Relaxed structures: HfSeS on BiITe

In the stack, the two sheets are strained by up to about 3% to share a cell.

The stack (Bi3Hf4I3S4Se4Te3), relaxed in r2SCAN+rVV10:
21
Lattice="7.4618 0 0 3.7309 6.4621 0 0 0 24.2973" pbc="T T F"
I 6.22 2.154 6.984
I 9.948 4.309 6.984
I 6.218 6.46 6.984
Bi 3.732 2.154 9.075
Bi 7.461 4.309 9.075
Bi 3.731 6.461 9.074
Te 4.971 0.005 10.808
Te 1.251 2.152 10.804
Te 4.971 4.305 10.811
S 4.039 2.324 14.316
S 7.766 2.325 14.332
S 5.908 5.559 14.322
S 9.641 5.552 14.326
Hf 0.31 0.169 15.69
Hf 4.04 0.171 15.691
Hf 2.177 3.401 15.691
Hf 5.905 3.401 15.691
Se 2.176 1.247 17.278
Se 5.905 1.247 17.277
Se 4.042 4.477 17.279
Se 7.772 4.479 17.277
